Relaxed structures from a DFT study of these cases:
- a 2-atom Pd cluster on Ru(0001), with a quarter layer of O in hcp hollows (2×2)
- a single Pd adatom on Ru(0001), with a quarter layer of O in hcp hollows (2×2)
- a 3-atom Pd cluster on Ru(0001), with a quarter layer of O in hcp hollows (2×2)
- a 4-atom Pd cluster on Ru(0001), with a quarter layer of O in hcp hollows (2×2)
- a 5-atom Pd cluster on Ru(0001), with a quarter layer of O in hcp hollows (2×2)
- a 6-atom Pd cluster on Ru(0001), with a quarter layer of O in hcp hollows (2×2)

They can include metastable forms and reference structures, such as a clean host or a free molecule. Learned potentials proposed many of the starting structures, and made any amorphous part.

A slab (O4Pd5Ru64), relaxed in PBEsol with the first 32 atoms held:
73
Lattice="10.788 0 0 -5.394 9.3427 0 0 0 26" pbc="T T F"
Ru -0.004 1.56 2
Ru 2.693 1.56 2
Ru 5.39 1.56 2
Ru 8.087 1.56 2
Ru -1.353 3.896 2
Ru 1.344 3.896 2
Ru 4.041 3.896 2
Ru 6.738 3.896 2
Ru -2.701 6.231 2
Ru -0.004 6.231 2
Ru 2.693 6.231 2
Ru 5.39 6.231 2
Ru -4.05 8.567 2
Ru -1.353 8.567 2
Ru 1.344 8.567 2
Ru 4.041 8.567 2
Ru 1.344 0.781 4.126
Ru 4.041 0.781 4.126
Ru 6.738 0.781 4.126
Ru 9.435 0.781 4.126
Ru -0.004 3.117 4.126
Ru 2.693 3.117 4.126
Ru 5.39 3.117 4.126
Ru 8.087 3.117 4.126
Ru -1.353 5.453 4.126
Ru 1.344 5.453 4.126
Ru 4.041 5.453 4.126
Ru 6.738 5.453 4.126
Ru -2.701 7.788 4.126
Ru -0.004 7.788 4.126
Ru 2.693 7.788 4.126
Ru 5.39 7.788 4.126
Ru 2.697 1.541 6.246
Ru 0 1.559 6.206
Ru 5.391 1.556 6.209
Ru -2.702 6.232 6.207
Ru 2.693 6.229 6.221
Ru -4.034 8.572 6.247
Ru -1.368 8.574 6.249
Ru 8.088 1.535 6.262
Ru -1.33 3.91 6.254
Ru 1.33 3.907 6.261
Ru 4.06 3.905 6.268
Ru 6.713 3.909 6.263
Ru -0.005 6.212 6.264
Ru 5.39 6.212 6.271
Ru 1.357 8.569 6.273
Ru 4.02 8.575 6.265
Ru 1.446 0.729 8.323
Ru 3.961 0.725 8.323
Ru 2.695 3.111 8.263
Ru 8.091 3.115 8.304
Ru 0.014 3.2 8.348
Ru -0.006 7.788 8.269
Ru 5.389 7.792 8.285
Ru -2.704 7.888 8.327
Ru 6.787 0.731 8.368
Ru 9.414 0.741 8.381
Ru 5.377 3.184 8.369
Ru -1.287 5.433 8.361
Ru 1.265 5.403 8.355
Ru 4.116 5.406 8.373
Ru 6.671 5.431 8.37
Ru 2.682 7.834 8.379
O 5.309 1.515 9.485
O 0.124 1.574 9.478
O 2.664 6.166 9.502
O -2.698 6.321 9.487
Pd 8.085 1.526 10.495
Pd -1.331 3.894 10.471
Pd 6.755 3.867 10.479
Pd 3.981 8.555 10.464
Pd 8.1 3.086 12.531

A slab (O4Pd6Ru64), relaxed in r2SCAN+rVV10 with the first 32 atoms held:
74
Lattice="10.788 0 0 -5.394 9.3427 0 0 0 26" pbc="T T F"
Ru -0.004 1.56 2
Ru 2.693 1.56 2
Ru 5.39 1.56 2
Ru 8.087 1.56 2
Ru -1.353 3.896 2
Ru 1.344 3.896 2
Ru 4.041 3.896 2
Ru 6.738 3.896 2
Ru -2.701 6.231 2
Ru -0.004 6.231 2
Ru 2.693 6.231 2
Ru 5.39 6.231 2
Ru -4.05 8.567 2
Ru -1.353 8.567 2
Ru 1.344 8.567 2
Ru 4.041 8.567 2
Ru 1.344 0.781 4.126
Ru 4.041 0.781 4.126
Ru 6.738 0.781 4.126
Ru 9.435 0.781 4.126
Ru -0.004 3.117 4.126
Ru 2.693 3.117 4.126
Ru 5.39 3.117 4.126
Ru 8.087 3.117 4.126
Ru -1.353 5.453 4.126
Ru 1.344 5.453 4.126
Ru 4.041 5.453 4.126
Ru 6.738 5.453 4.126
Ru -2.701 7.788 4.126
Ru -0.004 7.788 4.126
Ru 2.693 7.788 4.126
Ru 5.39 7.788 4.126
Ru -0.004 1.558 6.228
Ru 5.391 1.56 6.209
Ru -2.704 6.226 6.225
Ru 2.692 6.229 6.222
Ru 2.691 1.545 6.264
Ru 8.089 1.546 6.258
Ru -1.34 3.898 6.274
Ru 1.329 3.898 6.274
Ru 4.058 3.904 6.252
Ru 6.728 3.899 6.252
Ru -0.006 6.218 6.275
Ru 5.389 6.218 6.253
Ru -4.036 8.575 6.266
Ru -1.373 8.576 6.261
Ru 1.362 8.579 6.258
Ru 4.032 8.578 6.259
Ru 2.696 3.104 8.307
Ru 8.085 3.114 8.292
Ru 5.397 3.197 8.342
Ru 6.639 5.391 8.344
Ru -0.006 7.787 8.318
Ru 5.386 7.78 8.272
Ru 2.697 7.892 8.348
Ru 1.44 0.72 8.369
Ru 3.976 0.75 8.373
Ru 9.351 0.726 8.365
Ru 6.814 0.755 8.36
Ru -0.006 3.142 8.401
Ru -1.327 5.414 8.403
Ru 1.304 5.424 8.405
Ru 4.121 5.404 8.359
Ru -2.714 7.868 8.367
O 0.003 1.434 9.513
O 5.423 1.61 9.51
O -2.835 6.24 9.503
O 2.793 6.309 9.49
Pd -1.375 3.865 10.511
Pd 1.351 3.889 10.538
Pd 4.04 3.875 10.472
Pd -1.394 8.574 10.507
Pd 1.362 8.57 10.501
Pd -0.018 6.226 10.573

A slab (O4Pd6Ru64), relaxed in r2SCAN+rVV10 with the first 32 atoms held:
74
Lattice="10.788 0 0 -5.394 9.3427 0 0 0 26" pbc="T T F"
Ru -0.004 1.56 2
Ru 2.693 1.56 2
Ru 5.39 1.56 2
Ru 8.087 1.56 2
Ru -1.353 3.896 2
Ru 1.344 3.896 2
Ru 4.041 3.896 2
Ru 6.738 3.896 2
Ru -2.701 6.231 2
Ru -0.004 6.231 2
Ru 2.693 6.231 2
Ru 5.39 6.231 2
Ru -4.05 8.567 2
Ru -1.353 8.567 2
Ru 1.344 8.567 2
Ru 4.041 8.567 2
Ru 1.344 0.781 4.126
Ru 4.041 0.781 4.126
Ru 6.738 0.781 4.126
Ru 9.435 0.781 4.126
Ru -0.004 3.117 4.126
Ru 2.693 3.117 4.126
Ru 5.39 3.117 4.126
Ru 8.087 3.117 4.126
Ru -1.353 5.453 4.126
Ru 1.344 5.453 4.126
Ru 4.041 5.453 4.126
Ru 6.738 5.453 4.126
Ru -2.701 7.788 4.126
Ru -0.004 7.788 4.126
Ru 2.693 7.788 4.126
Ru 5.39 7.788 4.126
Ru -0.004 1.567 6.215
Ru 5.39 1.56 6.213
Ru -1.335 3.905 6.249
Ru 1.327 3.906 6.248
Ru -2.695 6.228 6.216
Ru -0.004 6.212 6.249
Ru 2.687 6.228 6.216
Ru 2.7 1.538 6.265
Ru 8.08 1.539 6.265
Ru 4.063 3.9 6.265
Ru 6.716 3.9 6.265
Ru 5.39 6.221 6.283
Ru -4.041 8.572 6.283
Ru -1.368 8.584 6.265
Ru 1.36 8.583 6.266
Ru 4.033 8.572 6.282
Ru 2.691 3.118 8.277
Ru 8.089 3.118 8.278
Ru -0.004 3.234 8.322
Ru -1.252 5.394 8.322
Ru 1.242 5.394 8.322
Ru -0.004 7.785 8.278
Ru 3.982 0.747 8.37
Ru 6.796 0.748 8.37
Ru 1.425 0.757 8.376
Ru 9.353 0.756 8.377
Ru 5.39 3.185 8.37
Ru 4.103 5.394 8.376
Ru 6.676 5.393 8.377
Ru 5.391 7.788 8.361
Ru -2.681 7.872 8.377
Ru 2.673 7.872 8.377
O 5.388 1.56 9.534
O -0.005 1.697 9.525
O -2.584 6.163 9.525
O 2.574 6.162 9.526
Pd 2.695 0.005 10.557
Pd 8.084 0.005 10.557
Pd 5.389 4.67 10.557
Pd 4.091 7.038 10.714
Pd 6.688 7.038 10.715
Pd 5.39 9.287 10.714

A slab (O4Pd6Ru64), relaxed in r2SCAN+rVV10 with the first 32 atoms held:
74
Lattice="10.788 0 0 -5.394 9.3427 0 0 0 26" pbc="T T F"
Ru -0.004 1.56 2
Ru 2.693 1.56 2
Ru 5.39 1.56 2
Ru 8.087 1.56 2
Ru -1.353 3.896 2
Ru 1.344 3.896 2
Ru 4.041 3.896 2
Ru 6.738 3.896 2
Ru -2.701 6.231 2
Ru -0.004 6.231 2
Ru 2.693 6.231 2
Ru 5.39 6.231 2
Ru -4.05 8.567 2
Ru -1.353 8.567 2
Ru 1.344 8.567 2
Ru 4.041 8.567 2
Ru 1.344 0.781 4.126
Ru 4.041 0.781 4.126
Ru 6.738 0.781 4.126
Ru 9.435 0.781 4.126
Ru -0.004 3.117 4.126
Ru 2.693 3.117 4.126
Ru 5.39 3.117 4.126
Ru 8.087 3.117 4.126
Ru -1.353 5.453 4.126
Ru 1.344 5.453 4.126
Ru 4.041 5.453 4.126
Ru 6.738 5.453 4.126
Ru -2.701 7.788 4.126
Ru -0.004 7.788 4.126
Ru 2.693 7.788 4.126
Ru 5.39 7.788 4.126
Ru -0.004 1.56 6.21
Ru 5.387 1.562 6.215
Ru -2.704 6.232 6.215
Ru 2.692 6.232 6.228
Ru 2.688 1.543 6.256
Ru 8.087 1.534 6.264
Ru -1.33 3.909 6.264
Ru 1.327 3.903 6.27
Ru 4.05 3.908 6.279
Ru 6.72 3.906 6.275
Ru -0.005 6.213 6.27
Ru 5.383 6.217 6.279
Ru -4.038 8.579 6.256
Ru -1.37 8.577 6.253
Ru 1.36 8.577 6.27
Ru 4.026 8.578 6.271
Ru 1.434 0.73 8.344
Ru 3.941 0.727 8.338
Ru 2.692 3.118 8.293
Ru 8.085 3.118 8.317
Ru -0.011 7.792 8.272
Ru 5.388 7.788 8.293
Ru -2.704 7.902 8.339
Ru 6.807 0.731 8.366
Ru 9.383 0.735 8.376
Ru 0.01 3.185 8.376
Ru 5.366 3.16 8.393
Ru -1.274 5.418 8.366
Ru 1.247 5.406 8.375
Ru 4.06 5.442 8.421
Ru 6.689 5.452 8.393
Ru 2.684 7.896 8.375
O 5.337 1.449 9.499
O 0.073 1.515 9.508
O -2.632 6.332 9.499
O 2.577 6.298 9.52
Pd 8.076 1.548 10.509
Pd -1.348 3.91 10.509
Pd 4.003 3.866 10.508
Pd 6.718 3.907 10.547
Pd 5.396 6.279 10.508
Pd 8.072 3.126 12.584

A slab (O4Pd6Ru64, net moment 1.8 μB), relaxed in r2SCAN+rVV10 with the first 32 atoms held:
74
Lattice="10.788 0 0 -5.394 9.3427 0 0 0 26" pbc="T T F"
Ru -0.004 1.56 2
Ru 2.693 1.56 2
Ru 5.39 1.56 2
Ru 8.087 1.56 2
Ru -1.353 3.896 2
Ru 1.344 3.896 2
Ru 4.041 3.896 2
Ru 6.738 3.896 2
Ru -2.701 6.231 2
Ru -0.004 6.231 2
Ru 2.693 6.231 2
Ru 5.39 6.231 2
Ru -4.05 8.567 2
Ru -1.353 8.567 2
Ru 1.344 8.567 2
Ru 4.041 8.567 2
Ru 1.344 0.781 4.126
Ru 4.041 0.781 4.126
Ru 6.738 0.781 4.126
Ru 9.435 0.781 4.126
Ru -0.004 3.117 4.126
Ru 2.693 3.117 4.126
Ru 5.39 3.117 4.126
Ru 8.087 3.117 4.126
Ru -1.353 5.453 4.126
Ru 1.344 5.453 4.126
Ru 4.041 5.453 4.126
Ru 6.738 5.453 4.126
Ru -2.701 7.788 4.126
Ru -0.004 7.788 4.126
Ru 2.693 7.788 4.126
Ru 5.39 7.788 4.126
Ru -0.008 1.56 6.22
Ru 5.392 1.557 6.214
Ru -2.697 6.235 6.223
Ru 2.689 6.235 6.223
Ru 2.71 1.542 6.254
Ru 8.073 1.546 6.252
Ru -1.349 3.914 6.258
Ru 1.341 3.911 6.264
Ru 4.054 3.903 6.279
Ru 6.724 3.906 6.278
Ru -0.006 6.218 6.27
Ru 5.392 6.213 6.277
Ru -4.035 8.556 6.253
Ru -1.364 8.573 6.263
Ru 1.354 8.569 6.264
Ru 4.024 8.562 6.255
Ru 1.463 0.716 8.319
Ru 9.337 0.717 8.338
Ru 2.697 3.11 8.324
Ru 8.086 3.115 8.316
Ru -0.003 3.218 8.349
Ru 0 7.786 8.286
Ru 5.386 7.801 8.297
Ru 3.999 0.738 8.369
Ru 6.777 0.747 8.363
Ru 5.395 3.225 8.379
Ru -1.307 5.444 8.379
Ru 1.286 5.431 8.375
Ru 4.129 5.402 8.382
Ru 6.652 5.411 8.377
Ru 2.683 7.842 8.378
Ru -2.693 7.871 8.361
O 0.018 1.505 9.363
O 5.391 1.581 9.536
O 2.709 6.213 9.541
O -2.741 6.272 9.527
Pd 2.615 1.489 10.506
Pd 8.071 1.558 10.518
Pd -1.347 3.908 10.517
Pd 1.34 3.904 10.528
Pd 4.09 8.574 10.505
Pd -0.064 1.632 11.415

A slab (O4Pd6Ru64), relaxed in r2SCAN+rVV10 with the first 32 atoms held:
74
Lattice="10.788 0 0 -5.394 9.3427 0 0 0 26" pbc="T T F"
Ru -0.004 1.56 2
Ru 2.693 1.56 2
Ru 5.39 1.56 2
Ru 8.087 1.56 2
Ru -1.353 3.896 2
Ru 1.344 3.896 2
Ru 4.041 3.896 2
Ru 6.738 3.896 2
Ru -2.701 6.231 2
Ru -0.004 6.231 2
Ru 2.693 6.231 2
Ru 5.39 6.231 2
Ru -4.05 8.567 2
Ru -1.353 8.567 2
Ru 1.344 8.567 2
Ru 4.041 8.567 2
Ru 1.344 0.781 4.126
Ru 4.041 0.781 4.126
Ru 6.738 0.781 4.126
Ru 9.435 0.781 4.126
Ru -0.004 3.117 4.126
Ru 2.693 3.117 4.126
Ru 5.39 3.117 4.126
Ru 8.087 3.117 4.126
Ru -1.353 5.453 4.126
Ru 1.344 5.453 4.126
Ru 4.041 5.453 4.126
Ru 6.738 5.453 4.126
Ru -2.701 7.788 4.126
Ru -0.004 7.788 4.126
Ru 2.693 7.788 4.126
Ru 5.39 7.788 4.126
Ru 5.389 1.556 6.215
Ru 8.067 1.552 6.229
Ru -1.349 3.913 6.236
Ru 1.341 3.913 6.238
Ru -2.696 6.24 6.225
Ru 2.691 6.235 6.222
Ru -4.037 8.554 6.223
Ru 0.001 1.549 6.262
Ru 2.696 1.541 6.259
Ru 4.049 3.901 6.276
Ru 6.725 3.898 6.274
Ru -0.002 6.223 6.26
Ru 5.392 6.226 6.299
Ru -1.368 8.574 6.274
Ru 1.351 8.569 6.265
Ru 4.034 8.555 6.253
Ru 9.37 0.78 8.313
Ru 0.003 3.147 8.313
Ru 2.662 3.097 8.304
Ru 8.112 3.098 8.288
Ru -1.3 5.438 8.347
Ru 1.285 5.434 8.347
Ru -0.023 7.787 8.289
Ru 6.781 0.739 8.358
Ru 1.378 0.804 8.38
Ru 4.013 0.753 8.362
Ru 5.38 3.214 8.377
Ru 4.129 5.404 8.383
Ru 6.66 5.378 8.384
Ru -2.634 7.796 8.386
Ru 5.344 7.781 8.378
Ru 2.694 7.852 8.358
O 5.401 1.579 9.548
O 2.702 6.223 9.532
O -2.709 6.132 9.564
O -4.052 8.532 9.559
Pd -0.052 1.624 10.517
Pd 8.024 1.62 10.513
Pd 2.676 1.67 10.508
Pd -1.4 3.976 10.502
Pd 1.295 3.978 10.51
Pd 3.96 8.616 10.515

A slab (O4Pd6Ru64), relaxed in RPBE with the first 32 atoms held:
74
Lattice="10.788 0 0 -5.394 9.3427 0 0 0 26" pbc="T T F"
Ru -0.004 1.56 2
Ru 2.693 1.56 2
Ru 5.39 1.56 2
Ru 8.087 1.56 2
Ru -1.353 3.896 2
Ru 1.344 3.896 2
Ru 4.041 3.896 2
Ru 6.738 3.896 2
Ru -2.701 6.231 2
Ru -0.004 6.231 2
Ru 2.693 6.231 2
Ru 5.39 6.231 2
Ru -4.05 8.567 2
Ru -1.353 8.567 2
Ru 1.344 8.567 2
Ru 4.041 8.567 2
Ru 1.344 0.781 4.126
Ru 4.041 0.781 4.126
Ru 6.738 0.781 4.126
Ru 9.435 0.781 4.126
Ru -0.004 3.117 4.126
Ru 2.693 3.117 4.126
Ru 5.39 3.117 4.126
Ru 8.087 3.117 4.126
Ru -1.353 5.453 4.126
Ru 1.344 5.453 4.126
Ru 4.041 5.453 4.126
Ru 6.738 5.453 4.126
Ru -2.701 7.788 4.126
Ru -0.004 7.788 4.126
Ru 2.693 7.788 4.126
Ru 5.39 7.788 4.126
Ru 5.39 1.559 6.247
Ru 2.693 1.55 6.318
Ru 8.088 1.548 6.306
Ru -0.003 1.561 6.268
Ru -1.339 3.899 6.334
Ru 1.331 3.898 6.339
Ru 4.052 3.902 6.302
Ru 6.731 3.897 6.299
Ru -2.7 6.225 6.267
Ru -0.007 6.221 6.341
Ru 2.688 6.227 6.265
Ru 5.388 6.22 6.3
Ru -4.036 8.574 6.316
Ru -1.365 8.573 6.319
Ru 1.354 8.575 6.313
Ru 4.032 8.576 6.308
Ru 2.699 3.108 8.409
Ru 8.087 3.113 8.378
Ru 5.399 3.193 8.43
Ru 6.648 5.398 8.425
Ru -0.007 7.79 8.43
Ru 5.388 7.782 8.353
Ru 2.697 7.886 8.443
Ru 1.431 0.725 8.457
Ru 9.362 0.729 8.452
Ru 3.983 0.755 8.472
Ru 6.809 0.759 8.452
Ru -0.007 3.133 8.522
Ru -1.334 5.416 8.525
Ru 1.307 5.426 8.526
Ru 4.117 5.41 8.452
Ru -2.714 7.862 8.467
O 5.433 1.622 9.649
O 2.815 6.32 9.636
O 0.003 1.405 9.664
O -2.863 6.246 9.651
Pd 4.091 3.896 10.639
Pd -1.416 3.835 10.69
Pd 1.358 3.865 10.721
Pd -1.43 8.61 10.684
Pd 1.392 8.605 10.674
Pd -0.027 6.232 10.757

A slab (O4Pd6Ru64), relaxed in PBEsol with the first 32 atoms held:
74
Lattice="10.788 0 0 -5.394 9.3427 0 0 0 26" pbc="T T F"
Ru -0.004 1.56 2
Ru 2.693 1.56 2
Ru 5.39 1.56 2
Ru 8.087 1.56 2
Ru -1.353 3.896 2
Ru 1.344 3.896 2
Ru 4.041 3.896 2
Ru 6.738 3.896 2
Ru -2.701 6.231 2
Ru -0.004 6.231 2
Ru 2.693 6.231 2
Ru 5.39 6.231 2
Ru -4.05 8.567 2
Ru -1.353 8.567 2
Ru 1.344 8.567 2
Ru 4.041 8.567 2
Ru 1.344 0.781 4.126
Ru 4.041 0.781 4.126
Ru 6.738 0.781 4.126
Ru 9.435 0.781 4.126
Ru -0.004 3.117 4.126
Ru 2.693 3.117 4.126
Ru 5.39 3.117 4.126
Ru 8.087 3.117 4.126
Ru -1.353 5.453 4.126
Ru 1.344 5.453 4.126
Ru 4.041 5.453 4.126
Ru 6.738 5.453 4.126
Ru -2.701 7.788 4.126
Ru -0.004 7.788 4.126
Ru 2.693 7.788 4.126
Ru 5.39 7.788 4.126
Ru -0.004 1.558 6.222
Ru 5.391 1.56 6.205
Ru 4.057 3.902 6.243
Ru 6.73 3.897 6.246
Ru -2.704 6.226 6.22
Ru 2.692 6.229 6.218
Ru 5.389 6.22 6.245
Ru 1.361 8.579 6.249
Ru 2.691 1.546 6.257
Ru 8.089 1.548 6.252
Ru -1.342 3.898 6.267
Ru 1.331 3.897 6.267
Ru -0.007 6.22 6.266
Ru -4.038 8.575 6.258
Ru -1.371 8.576 6.253
Ru 4.034 8.578 6.251
Ru 9.355 0.729 8.35
Ru 6.811 0.758 8.348
Ru 2.696 3.103 8.3
Ru 8.085 3.114 8.287
Ru 5.396 3.194 8.331
Ru 4.119 5.407 8.343
Ru 6.642 5.393 8.33
Ru -0.006 7.787 8.308
Ru 5.386 7.78 8.26
Ru 2.699 7.891 8.333
Ru 1.435 0.722 8.353
Ru 3.978 0.751 8.361
Ru -0.005 3.138 8.386
Ru -1.332 5.418 8.387
Ru 1.309 5.428 8.387
Ru -2.716 7.865 8.352
O 0.004 1.433 9.494
O 5.42 1.608 9.493
O -2.836 6.243 9.484
O 2.795 6.312 9.47
Pd 4.014 3.876 10.439
Pd -1.351 3.879 10.481
Pd 1.349 3.905 10.507
Pd -0.016 6.224 10.542
Pd -1.376 8.554 10.474
Pd 1.346 8.553 10.468

A slab (O4Pd6Ru64), relaxed in RPBE with the first 32 atoms held:
74
Lattice="10.788 0 0 -5.394 9.3427 0 0 0 26" pbc="T T F"
Ru -0.004 1.56 2
Ru 2.693 1.56 2
Ru 5.39 1.56 2
Ru 8.087 1.56 2
Ru -1.353 3.896 2
Ru 1.344 3.896 2
Ru 4.041 3.896 2
Ru 6.738 3.896 2
Ru -2.701 6.231 2
Ru -0.004 6.231 2
Ru 2.693 6.231 2
Ru 5.39 6.231 2
Ru -4.05 8.567 2
Ru -1.353 8.567 2
Ru 1.344 8.567 2
Ru 4.041 8.567 2
Ru 1.344 0.781 4.126
Ru 4.041 0.781 4.126
Ru 6.738 0.781 4.126
Ru 9.435 0.781 4.126
Ru -0.004 3.117 4.126
Ru 2.693 3.117 4.126
Ru 5.39 3.117 4.126
Ru 8.087 3.117 4.126
Ru -1.353 5.453 4.126
Ru 1.344 5.453 4.126
Ru 4.041 5.453 4.126
Ru 6.738 5.453 4.126
Ru -2.701 7.788 4.126
Ru -0.004 7.788 4.126
Ru 2.693 7.788 4.126
Ru 5.39 7.788 4.126
Ru -0.005 1.56 6.25
Ru 2.69 1.549 6.301
Ru 8.087 1.543 6.322
Ru 5.388 1.566 6.257
Ru -1.338 3.904 6.322
Ru 1.329 3.901 6.32
Ru 4.052 3.908 6.339
Ru 6.724 3.904 6.342
Ru -2.707 6.229 6.257
Ru -0.007 6.213 6.321
Ru 2.694 6.231 6.269
Ru 5.384 6.216 6.339
Ru -4.042 8.575 6.301
Ru -1.367 8.575 6.298
Ru 1.358 8.578 6.321
Ru 4.029 8.578 6.32
Ru 1.429 0.732 8.426
Ru 3.95 0.73 8.422
Ru 2.692 3.119 8.382
Ru 8.087 3.117 8.431
Ru -0.011 7.792 8.354
Ru 5.388 7.788 8.383
Ru -2.703 7.893 8.422
Ru 6.803 0.734 8.467
Ru 9.391 0.738 8.476
Ru 0.011 3.177 8.476
Ru 5.366 3.156 8.516
Ru -1.279 5.42 8.467
Ru 1.256 5.413 8.464
Ru 4.053 5.446 8.544
Ru 6.692 5.454 8.516
Ru 2.683 7.885 8.464
O 5.329 1.423 9.645
O -2.613 6.352 9.645
O 0.092 1.504 9.651
O 2.554 6.311 9.674
Pd 8.089 1.516 10.691
Pd -1.313 3.915 10.691
Pd 3.961 3.856 10.686
Pd 6.72 3.906 10.74
Pd 5.384 6.32 10.686
Pd 8.107 3.105 12.835

A slab (O4Pd6Ru64), relaxed in PBEsol with the first 32 atoms held:
74
Lattice="10.788 0 0 -5.394 9.3427 0 0 0 26" pbc="T T F"
Ru -0.004 1.56 2
Ru 2.693 1.56 2
Ru 5.39 1.56 2
Ru 8.087 1.56 2
Ru -1.353 3.896 2
Ru 1.344 3.896 2
Ru 4.041 3.896 2
Ru 6.738 3.896 2
Ru -2.701 6.231 2
Ru -0.004 6.231 2
Ru 2.693 6.231 2
Ru 5.39 6.231 2
Ru -4.05 8.567 2
Ru -1.353 8.567 2
Ru 1.344 8.567 2
Ru 4.041 8.567 2
Ru 1.344 0.781 4.126
Ru 4.041 0.781 4.126
Ru 6.738 0.781 4.126
Ru 9.435 0.781 4.126
Ru -0.004 3.117 4.126
Ru 2.693 3.117 4.126
Ru 5.39 3.117 4.126
Ru 8.087 3.117 4.126
Ru -1.353 5.453 4.126
Ru 1.344 5.453 4.126
Ru 4.041 5.453 4.126
Ru 6.738 5.453 4.126
Ru -2.701 7.788 4.126
Ru -0.004 7.788 4.126
Ru 2.693 7.788 4.126
Ru 5.39 7.788 4.126
Ru 2.689 1.546 6.247
Ru -0.004 1.56 6.207
Ru 5.387 1.562 6.211
Ru -2.704 6.232 6.211
Ru 2.692 6.232 6.223
Ru -4.04 8.577 6.247
Ru -1.368 8.576 6.244
Ru 8.087 1.536 6.255
Ru -1.332 3.908 6.255
Ru 1.329 3.901 6.262
Ru 4.048 3.907 6.27
Ru 6.722 3.905 6.266
Ru -0.005 6.214 6.261
Ru 5.384 6.219 6.27
Ru 1.359 8.576 6.261
Ru 4.028 8.577 6.262
Ru 1.429 0.732 8.329
Ru 3.945 0.729 8.323
Ru 2.692 3.117 8.287
Ru 8.085 3.118 8.306
Ru -0.011 7.792 8.26
Ru 5.389 7.788 8.287
Ru -2.704 7.897 8.323
Ru 6.804 0.731 8.352
Ru 9.386 0.737 8.363
Ru 0.01 3.181 8.363
Ru 5.367 3.154 8.378
Ru -1.277 5.42 8.352
Ru 1.252 5.408 8.359
Ru 4.056 5.444 8.403
Ru 6.695 5.454 8.378
Ru 2.685 7.89 8.359
O 5.339 1.448 9.479
O 0.072 1.516 9.489
O -2.629 6.331 9.479
O 2.578 6.298 9.5
Pd 8.072 1.562 10.479
Pd -1.362 3.907 10.479
Pd 4.015 3.873 10.477
Pd 6.717 3.908 10.523
Pd 5.396 6.265 10.477
Pd 8.073 3.125 12.543
